Relaxed structures from a DFT study of an adlayer of Cp on Co/Si-terminated CoSi2(110)

They can include metastable forms and reference structures, such as a clean host or a free molecule. Learned potentials proposed many of the starting structures, and made any amorphous part.

A slab (C10Co40H10Si80), relaxed in rev-vdW-DF2 with the first 72 atoms held:
140
Lattice="13.1029 0 0 -4.3676 12.3535 0 0 0 25" pbc="T T F"
Co 0 0 6
Co 6.551 0 6
Si 2.184 0.772 6
Si 8.735 0.772 6
Si 0 2.316 6
Si 6.551 2.316 6
Co 2.184 3.088 6
Co 8.735 3.088 6
Si 4.368 3.861 6
Si 10.919 3.861 6
Si 2.184 5.405 6
Si 8.735 5.405 6
Co -2.184 6.177 6
Co 4.368 6.177 6
Si 0 6.949 6
Si 6.551 6.949 6
Si -2.184 8.493 6
Si 4.368 8.493 6
Co 0 9.265 6
Co 6.552 9.265 6
Si 2.184 10.037 6
Si 8.735 10.037 6
Si 0 11.581 6
Si 6.551 11.581 6
Co 3.276 0 7.891
Co 9.827 0 7.891
Si 5.46 0.772 7.891
Si 12.011 0.772 7.891
Si 3.276 2.316 7.891
Si 9.827 2.316 7.891
Co -1.092 3.088 7.891
Co 5.459 3.088 7.891
Si 1.092 3.861 7.891
Si 7.643 3.861 7.891
Si -1.092 5.405 7.891
Si 5.46 5.405 7.891
Co 1.092 6.177 7.891
Co 7.643 6.177 7.891
Si 3.276 6.949 7.891
Si 9.827 6.949 7.891
Si 1.092 8.493 7.891
Si 7.643 8.493 7.891
Co -3.276 9.265 7.891
Co 3.276 9.265 7.891
Si -1.092 10.037 7.891
Si 5.46 10.037 7.891
Si -3.276 11.581 7.891
Si 3.276 11.581 7.891
Co 0 0 9.783
Co 6.551 0 9.783
Si 2.184 0.772 9.783
Si 8.735 0.772 9.783
Si 0 2.316 9.783
Si 6.551 2.316 9.783
Co 2.184 3.088 9.783
Co 8.735 3.088 9.783
Si 4.368 3.861 9.783
Si 10.919 3.861 9.783
Si 2.184 5.405 9.783
Si 8.735 5.405 9.783
Co -2.184 6.177 9.783
Co 4.368 6.177 9.783
Si 0 6.949 9.783
Si 6.551 6.949 9.783
Si -2.184 8.493 9.783
Si 4.368 8.493 9.783
Co 0 9.265 9.783
Co 6.552 9.265 9.783
Si 2.184 10.037 9.783
Si 8.735 10.037 9.783
Si 0 11.581 9.783
Si 6.551 11.581 9.783
Co 11.99 3.074 11.638
Si 1.064 3.798 11.642
Si 3.224 6.98 11.596
Si 9.828 6.996 11.628
Co -3.269 9.28 11.614
Si 3.311 11.587 11.632
Co -1.093 12.336 11.619
Co 9.832 0.041 11.666
Si 5.431 0.775 11.652
Si 12.037 0.759 11.716
Si 3.266 2.291 11.686
Si 9.796 2.352 11.744
Co 5.44 3.144 11.741
Si 7.643 3.845 11.697
Si -1.098 5.381 11.653
Co 1.103 6.159 11.696
Co 7.59 6.173 11.725
Si 1.07 8.507 11.723
Si 7.659 8.505 11.68
Co 3.304 9.256 11.708
Si -1.083 10.026 11.694
Si 5.519 10.082 11.659
Si -3.289 11.598 11.716
Si 5.355 5.475 11.773
Si 8.885 5.401 13.364
Co 2.197 12.288 13.439
Si 6.561 2.192 13.502
Si -0.038 2.32 13.543
Co 2.147 3.021 13.529
Si 2.111 5.218 13.472
Co -2.158 6.23 13.479
Si -2.236 8.521 13.549
Si 4.548 8.563 13.453
Co 6.619 9.27 13.548
Si 0.001 11.548 13.535
Si 6.56 11.58 13.54
Co 0.01 0.006 13.61
Si 2.247 0.709 13.554
Si 8.713 0.799 13.58
Si 10.993 3.889 13.574
Si 4.318 4.017 13.571
Co 3.963 6.443 13.647
Si 6.427 6.823 13.631
Si 0.02 6.873 13.563
Co -0.021 9.211 13.637
Si 2.226 10.037 13.558
Si 8.804 10.022 13.558
Co 8.729 3.192 13.686
C 5.484 4.266 15.125
C 7.94 4.707 15.145
C 6.567 5.428 15.076
C 2.591 6.501 15.199
C 1.111 6.88 15.226
C 3.412 7.757 15.175
C 1.032 8.401 15.181
C 2.455 8.956 15.19
C 6.276 2.948 15.265
C 7.73 3.286 15.441
H 8.691 5.187 15.791
H 4.205 7.805 15.934
H 0.341 8.847 15.919
H 5.852 2.237 15.986
H 4.839 4.42 16.007
H 2.879 5.757 15.953
H 6.482 6.009 16.012
H 0.566 6.398 16.05
H 2.664 9.625 16.04
H 8.334 2.777 16.198

A slab (C15Co40H15Si80), relaxed in rev-vdW-DF2 with the first 72 atoms held:
150
Lattice="13.1029 0 0 -4.3676 12.3535 0 0 0 25" pbc="T T F"
Co 0 0 6
Co 6.551 0 6
Si 2.184 0.772 6
Si 8.735 0.772 6
Si 0 2.316 6
Si 6.551 2.316 6
Co 2.184 3.088 6
Co 8.735 3.088 6
Si 4.368 3.861 6
Si 10.919 3.861 6
Si 2.184 5.405 6
Si 8.735 5.405 6
Co -2.184 6.177 6
Co 4.368 6.177 6
Si 0 6.949 6
Si 6.551 6.949 6
Si -2.184 8.493 6
Si 4.368 8.493 6
Co 0 9.265 6
Co 6.552 9.265 6
Si 2.184 10.037 6
Si 8.735 10.037 6
Si 0 11.581 6
Si 6.551 11.581 6
Co 3.276 0 7.891
Co 9.827 0 7.891
Si 5.46 0.772 7.891
Si 12.011 0.772 7.891
Si 3.276 2.316 7.891
Si 9.827 2.316 7.891
Co -1.092 3.088 7.891
Co 5.459 3.088 7.891
Si 1.092 3.861 7.891
Si 7.643 3.861 7.891
Si -1.092 5.405 7.891
Si 5.46 5.405 7.891
Co 1.092 6.177 7.891
Co 7.643 6.177 7.891
Si 3.276 6.949 7.891
Si 9.827 6.949 7.891
Si 1.092 8.493 7.891
Si 7.643 8.493 7.891
Co -3.276 9.265 7.891
Co 3.276 9.265 7.891
Si -1.092 10.037 7.891
Si 5.46 10.037 7.891
Si -3.276 11.581 7.891
Si 3.276 11.581 7.891
Co 0 0 9.783
Co 6.551 0 9.783
Si 2.184 0.772 9.783
Si 8.735 0.772 9.783
Si 0 2.316 9.783
Si 6.551 2.316 9.783
Co 2.184 3.088 9.783
Co 8.735 3.088 9.783
Si 4.368 3.861 9.783
Si 10.919 3.861 9.783
Si 2.184 5.405 9.783
Si 8.735 5.405 9.783
Co -2.184 6.177 9.783
Co 4.368 6.177 9.783
Si 0 6.949 9.783
Si 6.551 6.949 9.783
Si -2.184 8.493 9.783
Si 4.368 8.493 9.783
Co 0 9.265 9.783
Co 6.552 9.265 9.783
Si 2.184 10.037 9.783
Si 8.735 10.037 9.783
Si 0 11.581 9.783
Si 6.551 11.581 9.783
Si 3.36 2.235 11.411
Si 3.19 7.03 11.441
Co 3.251 0.013 11.625
Si 9.797 6.981 11.615
Co 3.278 9.262 11.609
Co 9.812 0.009 11.696
Si 5.441 0.694 11.652
Si 12.018 0.803 11.668
Si 9.789 2.331 11.73
Si 1.175 3.804 11.726
Si 7.608 3.859 11.684
Si -1.033 5.403 11.657
Si 5.399 5.443 11.708
Co 7.596 6.174 11.738
Si 1.088 8.529 11.687
Co -3.251 9.279 11.704
Si 5.45 10.014 11.666
Si -1.059 10.073 11.678
Si -3.309 11.619 11.725
Si 3.259 11.561 11.689
Co -1.068 3.098 11.787
Co 5.404 3.09 11.813
Si 7.619 8.496 11.751
Co 1.155 6.153 11.863
Co 2.708 2.813 13.338
Co 3.948 6.4 13.326
Co -2.066 6.221 13.448
Si 6.617 11.557 13.372
Si 8.62 0.728 13.537
Si 6.513 2.083 13.463
Si 8.895 5.468 13.484
Si -1.976 8.487 13.45
Si 8.786 10 13.508
Si 2.127 0.642 13.627
Si 0.33 2.386 13.599
Si 10.77 3.843 13.563
Si 6.277 6.954 13.553
Si 4.386 8.594 13.62
Co 0.132 9.462 13.556
Si 2.367 9.898 13.637
Si -0.185 11.732 13.646
Co 2.062 12.184 13.558
Co 13.049 0.008 13.654
Co 8.535 3.065 13.661
Si 4.542 4.182 13.705
Si 2.158 5.023 13.695
Si 0.121 7.14 13.674
Co 6.543 9.34 13.656
C 5.864 4.447 15.126
C 6.598 5.846 15.132
C 6.975 3.379 15.197
C 0.082 3.529 15.171
C -1.377 4.012 15.246
C 0.986 4.822 15.218
C -1.373 5.536 15.242
C 8.101 5.529 15.242
C 0.054 6.046 15.314
C 7.353 11.998 15.343
C 8.257 4.037 15.42
C 6.486 10.714 15.353
C 7.377 9.584 15.535
C 8.793 10.098 15.497
C 8.728 11.595 15.571
H 11.291 0.557 15.764
H 5.484 10.766 15.782
H 6.78 2.526 15.864
H -2.082 6.006 15.94
H 0.32 2.894 16.042
H 8.651 6.152 15.961
H 6.25 6.425 16.006
H 8.974 3.639 16.145
H 11.177 3.568 16.093
H 5.28 4.355 16.061
H 1.641 4.775 16.104
H 7.115 8.704 16.126
H 9.569 9.572 16.059
H 0.25 6.674 16.199
H -3.683 12.163 16.194

A slab (C15Co40H15Si80), relaxed in rev-vdW-DF2 with the first 72 atoms held:
150
Lattice="13.1029 0 0 -4.3676 12.3535 0 0 0 25" pbc="T T F"
Co 0 0 6
Co 6.551 0 6
Si 2.184 0.772 6
Si 8.735 0.772 6
Si 0 2.316 6
Si 6.551 2.316 6
Co 2.184 3.088 6
Co 8.735 3.088 6
Si 4.368 3.861 6
Si 10.919 3.861 6
Si 2.184 5.405 6
Si 8.735 5.405 6
Co -2.184 6.177 6
Co 4.368 6.177 6
Si 0 6.949 6
Si 6.551 6.949 6
Si -2.184 8.493 6
Si 4.368 8.493 6
Co 0 9.265 6
Co 6.552 9.265 6
Si 2.184 10.037 6
Si 8.735 10.037 6
Si 0 11.581 6
Si 6.551 11.581 6
Co 3.276 0 7.891
Co 9.827 0 7.891
Si 5.46 0.772 7.891
Si 12.011 0.772 7.891
Si 3.276 2.316 7.891
Si 9.827 2.316 7.891
Co -1.092 3.088 7.891
Co 5.459 3.088 7.891
Si 1.092 3.861 7.891
Si 7.643 3.861 7.891
Si -1.092 5.405 7.891
Si 5.46 5.405 7.891
Co 1.092 6.177 7.891
Co 7.643 6.177 7.891
Si 3.276 6.949 7.891
Si 9.827 6.949 7.891
Si 1.092 8.493 7.891
Si 7.643 8.493 7.891
Co -3.276 9.265 7.891
Co 3.276 9.265 7.891
Si -1.092 10.037 7.891
Si 5.46 10.037 7.891
Si -3.276 11.581 7.891
Si 3.276 11.581 7.891
Co 0 0 9.783
Co 6.551 0 9.783
Si 2.184 0.772 9.783
Si 8.735 0.772 9.783
Si 0 2.316 9.783
Si 6.551 2.316 9.783
Co 2.184 3.088 9.783
Co 8.735 3.088 9.783
Si 4.368 3.861 9.783
Si 10.919 3.861 9.783
Si 2.184 5.405 9.783
Si 8.735 5.405 9.783
Co -2.184 6.177 9.783
Co 4.368 6.177 9.783
Si 0 6.949 9.783
Si 6.551 6.949 9.783
Si -2.184 8.493 9.783
Si 4.368 8.493 9.783
Co 0 9.265 9.783
Co 6.552 9.265 9.783
Si 2.184 10.037 9.783
Si 8.735 10.037 9.783
Si 0 11.581 9.783
Si 6.551 11.581 9.783
Si 3.34 2.219 11.436
Si 3.202 7.047 11.433
Co 3.275 9.273 11.618
Co -1.113 12.341 11.617
Co 9.822 0.021 11.707
Si 5.442 0.701 11.657
Si 12.033 0.803 11.672
Si 9.774 2.332 11.707
Si 1.156 3.808 11.721
Si 7.589 3.869 11.665
Si -1.043 5.403 11.66
Si 5.4 5.462 11.718
Si 9.875 6.936 11.691
Si 1.096 8.563 11.656
Co 9.828 9.24 11.704
Si -1.082 10.044 11.684
Si 5.445 10.022 11.665
Si -3.3 11.593 11.717
Si 3.258 11.576 11.695
Co -1.085 3.099 11.778
Co 5.374 3.113 11.815
Co 1.169 6.151 11.804
Co 7.634 6.179 11.765
Si 7.598 8.493 11.754
Co 2.657 2.859 13.346
Co 3.901 6.405 13.333
Si 6.632 11.554 13.367
Si 8.641 0.794 13.524
Si 6.505 2.142 13.457
Si 8.916 5.514 13.548
Si 0.05 7.122 13.453
Si -2.089 8.466 13.505
Si 8.768 9.984 13.506
Si 2.173 0.65 13.617
Si 0.32 2.345 13.568
Si 10.738 3.767 13.556
Co -1.97 6.142 13.645
Si 6.245 6.964 13.553
Si 4.336 8.605 13.635
Co 0.048 9.35 13.552
Si 2.262 9.962 13.579
Si -0.103 11.659 13.584
Co 2.118 12.268 13.557
Co 8.712 12.334 13.643
Co 8.519 3.134 13.653
Si 4.496 4.202 13.719
Si 2.06 5.068 13.72
Co 6.511 9.339 13.659
C 5.83 4.464 15.131
C 0.726 4.833 15.141
C 6.557 5.865 15.136
C -0.001 3.435 15.151
C 6.949 3.404 15.181
C -0.395 5.893 15.177
C 11.597 3.731 15.286
C 8.06 5.565 15.276
C 7.358 11.994 15.335
C 8.227 4.067 15.423
C -1.676 5.23 15.423
C 6.473 10.724 15.353
C 7.346 9.582 15.544
C 8.765 10.075 15.507
C 8.728 11.572 15.565
H 11.31 0.562 15.748
H 6.761 2.542 15.84
H -0.213 6.758 15.833
H 5.468 10.795 15.772
H 0.361 2.846 16.013
H 11.084 3.128 16.048
H 8.575 6.175 16.03
H 6.191 6.45 15.998
H 5.259 4.362 16.072
H 1.297 4.945 16.081
H 7.069 8.703 16.13
H 9.537 9.539 16.066
H 8.933 3.664 16.157
H 10.726 5.635 16.16
H -3.674 12.134 16.183

A slab (C15Co40H15Si80), relaxed in rev-vdW-DF2 with the first 72 atoms held:
150
Lattice="13.1029 0 0 -4.3676 12.3535 0 0 0 25" pbc="T T F"
Co 0 0 6
Co 6.551 0 6
Si 2.184 0.772 6
Si 8.735 0.772 6
Si 0 2.316 6
Si 6.551 2.316 6
Co 2.184 3.088 6
Co 8.735 3.088 6
Si 4.368 3.861 6
Si 10.919 3.861 6
Si 2.184 5.405 6
Si 8.735 5.405 6
Co -2.184 6.177 6
Co 4.368 6.177 6
Si 0 6.949 6
Si 6.551 6.949 6
Si -2.184 8.493 6
Si 4.368 8.493 6
Co 0 9.265 6
Co 6.552 9.265 6
Si 2.184 10.037 6
Si 8.735 10.037 6
Si 0 11.581 6
Si 6.551 11.581 6
Co 3.276 0 7.891
Co 9.827 0 7.891
Si 5.46 0.772 7.891
Si 12.011 0.772 7.891
Si 3.276 2.316 7.891
Si 9.827 2.316 7.891
Co -1.092 3.088 7.891
Co 5.459 3.088 7.891
Si 1.092 3.861 7.891
Si 7.643 3.861 7.891
Si -1.092 5.405 7.891
Si 5.46 5.405 7.891
Co 1.092 6.177 7.891
Co 7.643 6.177 7.891
Si 3.276 6.949 7.891
Si 9.827 6.949 7.891
Si 1.092 8.493 7.891
Si 7.643 8.493 7.891
Co -3.276 9.265 7.891
Co 3.276 9.265 7.891
Si -1.092 10.037 7.891
Si 5.46 10.037 7.891
Si -3.276 11.581 7.891
Si 3.276 11.581 7.891
Co 0 0 9.783
Co 6.551 0 9.783
Si 2.184 0.772 9.783
Si 8.735 0.772 9.783
Si 0 2.316 9.783
Si 6.551 2.316 9.783
Co 2.184 3.088 9.783
Co 8.735 3.088 9.783
Si 4.368 3.861 9.783
Si 10.919 3.861 9.783
Si 2.184 5.405 9.783
Si 8.735 5.405 9.783
Co -2.184 6.177 9.783
Co 4.368 6.177 9.783
Si 0 6.949 9.783
Si 6.551 6.949 9.783
Si -2.184 8.493 9.783
Si 4.368 8.493 9.783
Co 0 9.265 9.783
Co 6.552 9.265 9.783
Si 2.184 10.037 9.783
Si 8.735 10.037 9.783
Si 0 11.581 9.783
Si 6.551 11.581 9.783
Si 5.45 0.774 11.649
Si 1.076 3.845 11.614
Si 3.23 6.983 11.592
Si 9.829 7.006 11.628
Co -3.273 9.289 11.601
Si 3.312 11.581 11.618
Co 9.814 0.038 11.653
Si 11.999 0.728 11.676
Si 3.265 2.327 11.718
Co 5.439 3.142 11.736
Co 11.995 3.07 11.692
Si 7.639 3.853 11.694
Si -1.103 5.398 11.653
Co 1.102 6.179 11.681
Co 7.589 6.181 11.729
Si 1.077 8.51 11.704
Si 7.659 8.515 11.669
Co 3.311 9.254 11.709
Si -1.087 10.002 11.688
Si 5.521 10.082 11.655
Si -3.324 11.591 11.736
Co -1.089 12.334 11.699
Si 9.78 2.35 11.753
Si 5.363 5.477 11.761
Si 0.03 2.255 13.387
Si 2.111 5.268 13.444
Si 8.874 5.43 13.376
Si 4.561 8.558 13.445
Co 2.228 12.271 13.44
Si 2.248 0.714 13.502
Si 6.566 2.176 13.493
Si 10.933 3.943 13.544
Si 4.301 4.016 13.542
Co -2.157 6.261 13.493
Co 6.622 9.273 13.54
Si 0.106 11.436 13.46
Si 6.511 11.577 13.536
Si 8.73 0.789 13.607
Co 2.103 3.069 13.631
Co 3.98 6.438 13.642
Si 0.034 6.842 13.57
Si 6.431 6.821 13.638
Si -2.287 8.553 13.581
Co -0.034 9.146 13.622
Si 2.239 10.015 13.562
Si 8.807 10.027 13.55
Co 13.081 0.034 13.713
Co 8.716 3.21 13.694
C 5.453 4.235 15.111
C 6.533 5.404 15.073
C 7.907 4.691 15.155
C 2.652 6.459 15.207
C 1.155 6.742 15.239
C 3.402 7.754 15.171
C 0.983 8.259 15.172
C 2.377 8.897 15.174
C 6.25 2.922 15.254
C -0.025 1.419 15.399
C 0.867 2.678 15.377
C 7.703 3.268 15.442
C 2.274 0.756 15.482
C 2.243 2.259 15.539
C 0.851 0.277 15.569
H 0.463 3.599 15.8
H 8.65 5.176 15.804
H 12.087 1.488 15.852
H 2.986 5.718 15.946
H 4.191 7.85 15.929
H 0.278 8.644 15.928
H 3.049 0.215 16.03
H 5.83 2.208 15.975
H 4.808 4.389 15.996
H 6.434 5.981 16.011
H 2.534 9.558 16.043
H 2.971 2.817 16.13
H 0.628 6.23 16.055
H -3.786 11.745 16.145
H 8.302 2.757 16.201

A slab (C15Co40H15Si80), relaxed in rev-vdW-DF2 with the first 72 atoms held:
150
Lattice="13.1029 0 0 -4.3676 12.3535 0 0 0 25" pbc="T T F"
Co 0 0 6
Co 6.551 0 6
Si 2.184 0.772 6
Si 8.735 0.772 6
Si 0 2.316 6
Si 6.551 2.316 6
Co 2.184 3.088 6
Co 8.735 3.088 6
Si 4.368 3.861 6
Si 10.919 3.861 6
Si 2.184 5.405 6
Si 8.735 5.405 6
Co -2.184 6.177 6
Co 4.368 6.177 6
Si 0 6.949 6
Si 6.551 6.949 6
Si -2.184 8.493 6
Si 4.368 8.493 6
Co 0 9.265 6
Co 6.552 9.265 6
Si 2.184 10.037 6
Si 8.735 10.037 6
Si 0 11.581 6
Si 6.551 11.581 6
Co 3.276 0 7.891
Co 9.827 0 7.891
Si 5.46 0.772 7.891
Si 12.011 0.772 7.891
Si 3.276 2.316 7.891
Si 9.827 2.316 7.891
Co -1.092 3.088 7.891
Co 5.459 3.088 7.891
Si 1.092 3.861 7.891
Si 7.643 3.861 7.891
Si -1.092 5.405 7.891
Si 5.46 5.405 7.891
Co 1.092 6.177 7.891
Co 7.643 6.177 7.891
Si 3.276 6.949 7.891
Si 9.827 6.949 7.891
Si 1.092 8.493 7.891
Si 7.643 8.493 7.891
Co -3.276 9.265 7.891
Co 3.276 9.265 7.891
Si -1.092 10.037 7.891
Si 5.46 10.037 7.891
Si -3.276 11.581 7.891
Si 3.276 11.581 7.891
Co 0 0 9.783
Co 6.551 0 9.783
Si 2.184 0.772 9.783
Si 8.735 0.772 9.783
Si 0 2.316 9.783
Si 6.551 2.316 9.783
Co 2.184 3.088 9.783
Co 8.735 3.088 9.783
Si 4.368 3.861 9.783
Si 10.919 3.861 9.783
Si 2.184 5.405 9.783
Si 8.735 5.405 9.783
Co -2.184 6.177 9.783
Co 4.368 6.177 9.783
Si 0 6.949 9.783
Si 6.551 6.949 9.783
Si -2.184 8.493 9.783
Si 4.368 8.493 9.783
Co 0 9.265 9.783
Co 6.552 9.265 9.783
Si 2.184 10.037 9.783
Si 8.735 10.037 9.783
Si 0 11.581 9.783
Si 6.551 11.581 9.783
Si 3.342 2.216 11.432
Si 3.199 7.04 11.436
Co 3.29 9.27 11.627
Co 9.826 9.252 11.607
Co -1.11 12.342 11.63
Co 9.85 0.011 11.724
Si 5.447 0.703 11.652
Si 12.067 0.793 11.712
Si 9.783 2.329 11.696
Si 1.155 3.81 11.717
Si 7.589 3.872 11.658
Si -1.052 5.4 11.669
Si 5.396 5.464 11.72
Si 9.875 6.961 11.711
Si 1.097 8.569 11.663
Si -1.103 10.034 11.691
Si 5.465 10.008 11.695
Si -3.3 11.588 11.722
Si 3.271 11.571 11.682
Co -1.079 3.088 11.775
Co 5.372 3.117 11.806
Co 1.16 6.159 11.813
Co 7.629 6.183 11.768
Si 7.611 8.502 11.751
Co 2.658 2.853 13.34
Co 3.899 6.404 13.339
Si 6.502 2.152 13.448
Si -0.001 7.139 13.435
Si 6.683 11.523 13.363
Si 8.635 0.816 13.481
Si 10.734 3.779 13.546
Si 8.901 5.518 13.549
Co 0.024 9.353 13.545
Si 8.804 9.954 13.494
Co 2.141 12.278 13.543
Si 2.192 0.637 13.643
Si 0.328 2.331 13.567
Co 8.519 3.137 13.642
Co -1.993 6.154 13.648
Si 6.244 6.948 13.567
Si -2.189 8.547 13.601
Si 4.349 8.6 13.646
Si 2.245 9.973 13.576
Si -0.069 11.656 13.575
Si 4.492 4.2 13.72
Si 2.055 5.066 13.714
Co 6.549 9.327 13.678
Co 8.746 12.299 13.693
C -0.007 3.434 15.144
C 5.827 4.448 15.136
C 0.716 4.837 15.128
C 6.552 5.847 15.149
C 6.949 3.39 15.173
C -0.407 5.895 15.168
C 11.591 3.731 15.275
C 8.056 5.552 15.282
C 6.272 10.94 15.346
C 7.157 12.186 15.317
C 8.228 4.054 15.42
C -1.684 5.228 15.415
H 11.063 0.811 15.474
H 5.2 11.045 15.528
H 6.765 2.523 15.828
H -0.222 6.759 15.825
C 7.079 9.895 15.948
C 8.418 11.791 15.923
H 0.354 2.856 16.013
H 11.077 3.128 16.036
H 8.572 6.163 16.033
H 6.187 6.432 16.012
H 5.257 4.337 16.076
H 1.285 4.95 16.069
H 10.714 5.632 16.15
H 8.931 3.648 16.154
H 0.442 0.13 16.282
H 6.693 8.936 16.291
C 8.334 10.432 16.302
H 9.138 9.872 16.777

A slab (C20Co40H20Si80), relaxed in rev-vdW-DF2 with the first 72 atoms held:
160
Lattice="13.1029 0 0 -4.3676 12.3535 0 0 0 25" pbc="T T F"
Co 0 0 6
Co 6.551 0 6
Si 2.184 0.772 6
Si 8.735 0.772 6
Si 0 2.316 6
Si 6.551 2.316 6
Co 2.184 3.088 6
Co 8.735 3.088 6
Si 4.368 3.861 6
Si 10.919 3.861 6
Si 2.184 5.405 6
Si 8.735 5.405 6
Co -2.184 6.177 6
Co 4.368 6.177 6
Si 0 6.949 6
Si 6.551 6.949 6
Si -2.184 8.493 6
Si 4.368 8.493 6
Co 0 9.265 6
Co 6.552 9.265 6
Si 2.184 10.037 6
Si 8.735 10.037 6
Si 0 11.581 6
Si 6.551 11.581 6
Co 3.276 0 7.891
Co 9.827 0 7.891
Si 5.46 0.772 7.891
Si 12.011 0.772 7.891
Si 3.276 2.316 7.891
Si 9.827 2.316 7.891
Co -1.092 3.088 7.891
Co 5.459 3.088 7.891
Si 1.092 3.861 7.891
Si 7.643 3.861 7.891
Si -1.092 5.405 7.891
Si 5.46 5.405 7.891
Co 1.092 6.177 7.891
Co 7.643 6.177 7.891
Si 3.276 6.949 7.891
Si 9.827 6.949 7.891
Si 1.092 8.493 7.891
Si 7.643 8.493 7.891
Co -3.276 9.265 7.891
Co 3.276 9.265 7.891
Si -1.092 10.037 7.891
Si 5.46 10.037 7.891
Si -3.276 11.581 7.891
Si 3.276 11.581 7.891
Co 0 0 9.783
Co 6.551 0 9.783
Si 2.184 0.772 9.783
Si 8.735 0.772 9.783
Si 0 2.316 9.783
Si 6.551 2.316 9.783
Co 2.184 3.088 9.783
Co 8.735 3.088 9.783
Si 4.368 3.861 9.783
Si 10.919 3.861 9.783
Si 2.184 5.405 9.783
Si 8.735 5.405 9.783
Co -2.184 6.177 9.783
Co 4.368 6.177 9.783
Si 0 6.949 9.783
Si 6.551 6.949 9.783
Si -2.184 8.493 9.783
Si 4.368 8.493 9.783
Co 0 9.265 9.783
Co 6.552 9.265 9.783
Si 2.184 10.037 9.783
Si 8.735 10.037 9.783
Si 0 11.581 9.783
Si 6.551 11.581 9.783
Si 3.348 2.231 11.427
Si 3.219 7.034 11.467
Si 9.787 6.968 11.601
Co 9.837 0.025 11.693
Si 5.478 0.713 11.672
Si 12.036 0.811 11.669
Si 9.797 2.351 11.716
Si 1.182 3.8 11.732
Si 7.614 3.865 11.674
Si -1.026 5.41 11.659
Si 5.385 5.44 11.719
Co 7.582 6.173 11.736
Si 1.062 8.472 11.659
Co -3.268 9.276 11.689
Co 3.269 9.293 11.659
Si -1.066 10.017 11.697
Si 5.456 10.025 11.669
Si -3.314 11.607 11.713
Si 3.287 11.622 11.674
Co -1.105 12.34 11.697
Co -1.072 3.11 11.783
Co 5.406 3.091 11.795
Co 1.183 6.128 11.844
Si 7.608 8.493 11.751
Si 6.545 2.152 13.446
Co 2.686 2.823 13.354
Co -2.116 6.182 13.431
Co 3.963 6.389 13.357
Si -2.045 8.419 13.418
Si 2.148 10.056 13.379
Si 6.621 11.565 13.381
Si 8.709 0.809 13.525
Si 8.868 5.48 13.485
Si 6.283 6.953 13.546
Si 8.787 9.995 13.504
Si -0.058 11.629 13.516
Si 2.089 0.697 13.555
Si 0.293 2.392 13.582
Si 10.768 3.839 13.57
Si 0.041 7.009 13.62
Si 4.395 8.566 13.587
Co 0.069 9.316 13.63
Co 13.059 0.004 13.657
Co 8.559 3.107 13.662
Si 4.536 4.161 13.723
Si 2.17 5.035 13.717
Co 6.538 9.345 13.665
Co 2.172 12.278 13.671
C 5.87 4.45 15.128
C 6.592 5.856 15.137
C 6.991 3.389 15.185
C 0.076 3.508 15.171
C 0.987 4.795 15.228
C -1.375 5.519 15.236
C 8.095 5.55 15.249
C -1.381 3.994 15.251
C 0.057 6.02 15.307
C 7.378 11.989 15.35
C 8.27 4.059 15.423
C 1.345 9.641 15.357
C 6.506 10.708 15.363
C 2.236 10.902 15.372
C 7.392 9.57 15.534
C 8.811 10.077 15.491
C -0.051 11.569 15.533
C -0.021 10.076 15.564
C 8.754 11.577 15.566
C 1.37 12.049 15.567
H 11.325 0.546 15.783
H 1.751 8.712 15.764
H 3.23 10.833 15.816
H 5.518 10.765 15.821
H 6.808 2.542 15.864
H -2.08 5.993 15.936
H 0.315 2.859 16.031
H 8.647 6.182 15.959
H 6.233 6.435 16.006
H 11.172 3.555 16.1
H 5.295 4.351 16.067
H 1.634 4.742 16.12
H 7.129 8.691 16.126
H -0.754 9.497 16.128
H 9.58 9.544 16.058
H -0.809 12.113 16.101
H 6.021 0.558 16.172
H 8.971 3.669 16.168
H 0.262 6.669 16.176
H -3.66 12.142 16.197
